Relaxed surfaces of ZnIn2Y3 (P4/mmm)

Miller indices refer to the conventional cell with roughly a = 3.6 Å, c = 11.2 Å. A slab's termination, or an adsorbate's site, needn't be the most stable one. Unless it was free, the lattice is the bulk crystal's, which may come from another functional.

A (103) slab (10 In, 15 Y and 5 Zn atoms), relaxed in PBEsol:
30
Lattice="3.5821 0 0 0 15.6095 0 0 0 25.9531" pbc="T T F"
In 0 2.485 7.642
Y 1.791 15.496 7.578
Y 1.791 5.228 7.727
In 0 7.865 7.815
Y 1.791 10.617 7.958
Zn 0 13.066 7.96
In 0 0.244 10.238
Y 1.791 13.181 10.333
Y 1.791 2.918 10.386
In 0 5.612 10.37
Zn 0 10.74 10.409
Y 1.791 8.271 10.54
Y 1.791 10.681 12.893
In 0 13.333 12.934
Y 1.791 0.407 12.977
In 0 3.09 13.019
Zn 0 8.211 12.977
Y 1.791 5.742 13.06
Y 1.791 8.151 15.413
Zn 0 5.682 15.544
Y 1.791 3.242 15.62
In 0 10.811 15.583
Y 1.791 13.505 15.567
In 0 0.57 15.715
Zn 0 3.357 17.993
Y 1.791 5.806 17.995
In 0 8.558 18.138
Y 1.791 11.194 18.226
In 0 13.938 18.311
Y 1.791 0.927 18.375

A (110) slab (10 In, 15 Y and 5 Zn atoms), relaxed in PBEsol:
30
Lattice="5.0658 0 0 0 11.3215 0 0 0 25.4317" pbc="T T F"
Y 0 1.755 7.64
In 2.533 3.697 7.639
Y 0 5.661 7.581
In 2.533 7.624 7.639
Y 0 9.567 7.64
Zn 2.533 0 7.77
Zn 0 0 10.145
Y 2.533 1.7 10.213
In 0 3.673 10.165
Y 2.533 5.661 10.218
In 0 7.649 10.165
Y 2.533 9.622 10.213
Zn 2.533 0 12.716
Y 0 1.703 12.716
In 2.533 3.654 12.716
Y 0 5.661 12.716
In 2.533 7.667 12.716
Y 0 9.619 12.716
Y 2.533 1.7 15.219
Y 2.533 5.661 15.214
Y 2.533 9.622 15.219
Zn 0 0 15.287
In 0 3.673 15.267
In 0 7.649 15.267
Zn 2.533 0 17.662
Y 0 1.755 17.791
In 2.533 3.697 17.793
In 2.533 7.624 17.793
Y 0 9.567 17.791
Y 0 5.661 17.851

A (001) slab (2 In, 3 Y and 1 Zn atoms), relaxed in PBEsol with the first 2 atoms held:
6
Lattice="3.5821 0 0 0 3.5821 0 0 0 24.6583" pbc="T T F"
Y 1.791 1.791 11.045
In 0 0 13.008
Y 1.791 1.791 7.674
Zn 0 0 9.234
Y 1.791 1.791 14.999
In 0 0 16.84

A (102) slab (20 In, 30 Y and 10 Zn atoms), relaxed in PBEsol:
60
Lattice="3.5821 0 0 0 26.7956 0 0 0 30.4347" pbc="T T F"
Zn 0 0.019 7.911
Y 1.791 10.691 8.289
Y 1.791 24.351 8.494
In 0 8.175 8.685
In 0 21.694 8.846
Y 1.791 5.6 8.995
In 0 2.956 9.143
Y 1.791 19.118 9.204
In 0 16.524 9.715
Y 1.791 13.944 9.936
Y 1.791 0.546 10.117
Zn 0 11.543 10.483
Zn 0 25.025 10.873
Y 1.791 9.084 11.283
Y 1.791 22.589 11.439
In 0 6.375 11.577
In 0 19.956 11.744
Y 1.791 3.73 12.01
Y 1.791 17.33 12.356
In 0 14.631 12.546
In 0 1.121 12.682
Y 1.791 11.995 12.939
Y 1.791 25.373 13.3
Zn 0 9.661 13.694
Zn 0 22.969 13.863
Y 1.791 7.202 14.154
Y 1.791 20.553 14.348
In 0 4.56 14.537
In 0 17.962 14.954
Y 1.791 1.91 15.217
Y 1.791 15.308 15.217
In 0 12.654 15.481
In 0 26.056 15.897
Y 1.791 10.063 16.087
Y 1.791 23.414 16.281
Zn 0 7.647 16.572
Zn 0 20.955 16.741
Y 1.791 5.243 17.135
Y 1.791 18.621 17.496
In 0 2.699 17.752
In 0 15.985 17.889
Y 1.791 13.287 18.079
Y 1.791 0.091 18.425
In 0 10.66 18.691
In 0 24.241 18.857
Y 1.791 8.027 18.995
Y 1.791 21.533 19.152
Zn 0 5.591 19.562
Zn 0 19.073 19.952
Y 1.791 3.275 20.318
Y 1.791 16.672 20.499
In 0 14.092 20.72
Y 1.791 11.498 21.23
In 0 0.864 21.292
Y 1.791 25.016 21.44
In 0 8.922 21.588
In 0 22.442 21.749
Y 1.791 6.265 21.941
Y 1.791 19.925 22.145
Zn 0 3.802 22.524

A (213) slab (16 In, 24 Y and 8 Zn atoms), relaxed in PBEsol:
48
Lattice="8.0098 0 0 -1.602 12.2993 0 0 0 25.7703" pbc="T T F"
Y 0.892 7.352 7.84
In 3.113 9.625 7.846
Y 5.604 11.695 7.826
Y 4.156 3.153 7.886
In 6.416 5.332 7.935
Zn 1.595 1.191 7.99
In 0.119 10.216 8.85
Y 5.594 8.136 9.015
Y 3.996 0.085 9.137
Y 0.843 3.735 9.147
In 3.327 5.857 9.1
Zn 6.504 1.888 9.187
Y 0.77 0.518 10.735
Zn 3.111 2.516 10.675
In -0.133 6.477 10.656
In 4.683 10.758 10.653
Y 5.57 4.307 10.848
Y 2.345 8.551 10.754
Y 5.6 1.246 12.1
Zn 0.064 3.14 12.068
In 4.866 7.143 12.077
Y -0.823 9.329 12.067
In 1.684 11.391 12.08
Y 2.369 5.051 12.194
Y 2.437 1.834 13.576
Zn 4.742 3.745 13.702
Y 7.216 5.64 13.67
In 1.52 7.794 13.69
Y 4.027 9.856 13.703
In 6.347 12.041 13.693
Y 7.246 2.578 14.922
Y 4.036 6.367 15.035
Y 0.859 10.634 15.016
In 4.939 0.408 15.114
Zn 1.694 4.369 15.096
In 6.53 8.427 15.117
Y 3.963 3.151 16.623
Zn 6.312 4.998 16.583
Y 0.81 6.801 16.633
In 1.479 1.028 16.67
Y 5.62 11.049 16.755
In 3.085 8.969 16.921
In 6.399 1.554 17.835
Zn 3.211 5.694 17.78
Y 0.65 3.733 17.884
Y 5.61 7.49 17.944
In 0.091 9.56 17.924
Y 2.311 11.832 17.93

A (111) slab (20 In, 30 Y and 10 Zn atoms), relaxed in PBEsol:
60
Lattice="10.1317 0 0 2.5329 11.6013 0 0 0 27.659" pbc="T T F"
Y 10.13 5.052 7.809
In 2.501 6.846 8.216
In 7.653 6.945 8.188
Y 5.044 8.806 8.527
Y 10.17 8.825 8.538
Zn 7.6 10.41 9.002
Zn 2.536 10.609 9.014
Y 7.563 0.6 9.226
Y 2.567 0.609 9.307
In 10.113 2.402 9.438
In 5.085 2.443 9.785
Y 2.565 4.314 10.05
Y 7.562 4.398 10.052
In 5.027 6.299 10.351
In 10.172 6.356 10.595
Y 2.564 8.323 11.011
Y 7.564 8.214 11.054
Zn 5.06 9.94 11.32
Zn 10.145 9.972 11.352
Y 10.117 0.1 11.776
Y 7.613 11.548 11.767
In 7.515 1.949 12.103
In 2.61 1.93 12.219
Y 10.132 3.833 12.557
Y 5.06 4.014 12.62
In 2.458 5.824 12.965
In 7.669 5.779 13.068
Y 5.062 7.691 13.431
Y 10.131 7.798 13.474
Zn 2.533 9.389 13.83
Zn 7.599 9.389 13.83
Y 5.067 10.981 14.185
Y 10.136 11.087 14.228
In 4.996 1.398 14.592
In 10.207 1.353 14.694
Y 7.605 3.163 15.039
Y 2.533 3.344 15.102
In 10.055 5.247 15.44
In 5.15 5.228 15.556
Y 2.548 7.077 15.883
Y 7.585 7.23 15.892
Zn 5.052 8.807 16.307
Zn 10.138 8.838 16.339
Y 2.501 10.456 16.648
Y 7.634 10.565 16.605
In 2.492 0.822 17.065
In 7.638 0.878 17.308
Y 5.102 2.78 17.607
Y 10.099 2.864 17.609
In 7.579 4.735 17.874
In 2.552 4.775 18.221
Y 5.102 6.578 18.433
Y 10.098 6.569 18.352
Zn 2.53 8.169 18.645
Zn 7.598 8.368 18.657
Y 5.027 9.953 19.121
Y 10.154 9.973 19.132
In 10.164 0.331 19.443
In 5.012 0.232 19.471
Y 2.535 2.125 19.85
